Relaxed surfaces of ScZr3N4 (Pm-3m)

Miller indices refer to the conventional cell with roughly a = 4.6 Å. A slab's termination, or an adsorbate's site, needn't be the most stable one. Unless it was free, the lattice is the bulk crystal's, which may come from another functional.

A (100) slab with O added as an adsorbate (16 N, 1 O, 4 Sc and 12 Zr atoms), relaxed in RPBE with the first 16 atoms held:
33
Lattice="4.5984 4.5984 0 -4.5984 4.5984 0 0 0 21.8976" pbc="T T F"
N 0 0 6.218
N -2.299 2.299 6.199
N 2.299 2.299 6.199
N 0 4.598 6.218
Zr 0 2.299 6.372
Zr -2.299 4.598 6.372
Zr 2.299 4.598 6.372
Zr 0 6.898 6.372
Sc 0 0 8.549
Zr -2.299 2.299 8.549
N 0 2.299 8.549
Zr 2.299 2.299 8.549
N -2.299 4.598 8.549
Sc 0 4.598 8.549
N 2.299 4.598 8.549
N 0 6.898 8.549
Zr 0.042 2.299 10.834
Zr -2.299 4.641 10.834
Zr 2.299 4.556 10.834
Zr -0.042 6.898 10.834
N 0 0 10.919
N -2.299 2.299 10.948
N 2.299 2.3 10.863
N 0 4.599 10.919
Sc 0 0 13.108
Zr -2.299 2.3 13.067
N -0.048 2.3 13.091
N -2.299 4.55 13.092
Sc 0 4.599 13.108
N 2.299 4.647 13.09
N 0.048 6.898 13.091
Zr 2.299 2.3 13.604
O 2.299 2.307 15.39

A (100) slab with O added as an adsorbate (16 N, 1 O, 4 Sc and 12 Zr atoms), relaxed in RPBE with the first 16 atoms held:
33
Lattice="4.5984 4.5984 0 -4.5984 4.5984 0 0 0 21.8976" pbc="T T F"
N 0 2.299 6.237
N -2.299 4.598 6.237
N 2.299 4.598 6.237
N 0 6.898 6.237
Sc 0 0 6.326
Sc 0 4.598 6.326
Zr -2.299 2.299 6.362
Zr 2.299 2.299 6.362
N 0 0 8.549
N -2.299 2.299 8.549
Zr 0 2.299 8.549
N 2.299 2.299 8.549
Zr -2.299 4.598 8.549
N 0 4.598 8.549
Zr 2.299 4.598 8.549
Zr 0 6.898 8.549
Sc 0 0.037 10.844
Zr -2.246 2.299 10.806
N 0 2.299 10.837
Zr 2.246 2.299 10.806
Sc 0 4.561 10.844
N -2.3 4.598 10.936
N 2.299 4.598 10.936
N 0 6.898 10.931
Zr 0 6.898 13.035
Zr -2.3 4.598 13.061
N -0.001 4.643 13.136
Zr 2.299 4.598 13.061
N -2.265 6.898 13.125
N 2.264 6.898 13.125
N -0.001 9.152 13.136
Zr 0 2.299 13.629
O 0.004 2.299 15.417

A (100) slab (16 N, 4 Sc and 12 Zr atoms), relaxed in RPBE with the first 16 atoms held:
32
Lattice="4.5984 4.5984 0 -4.5984 4.5984 0 0 0 21.8976" pbc="T T F"
N 0 0 6.218
N -2.299 2.299 6.199
N 2.299 2.299 6.199
N 0 4.598 6.218
Zr 0 2.299 6.372
Zr -2.299 4.598 6.372
Zr 2.299 4.598 6.372
Zr 0 6.898 6.372
Sc 0 0 8.549
Zr -2.299 2.299 8.549
N 0 2.299 8.549
Zr 2.299 2.299 8.549
N -2.299 4.598 8.549
Sc 0 4.598 8.549
N 2.299 4.598 8.549
N 0 6.898 8.549
Zr 0 2.299 10.819
Zr -2.299 4.598 10.819
Zr 2.299 4.599 10.819
Zr 0 6.898 10.819
N 0 0 10.895
N -2.299 2.299 10.899
N 2.299 2.299 10.899
N 0 4.598 10.895
Zr -2.299 2.3 13.046
Zr -2.299 6.896 13.046
Sc -4.597 4.598 13.072
Sc -0.001 4.598 13.072
N 0 2.299 13.153
N -2.299 4.598 13.153
N 2.299 4.598 13.152
N 0 6.897 13.153
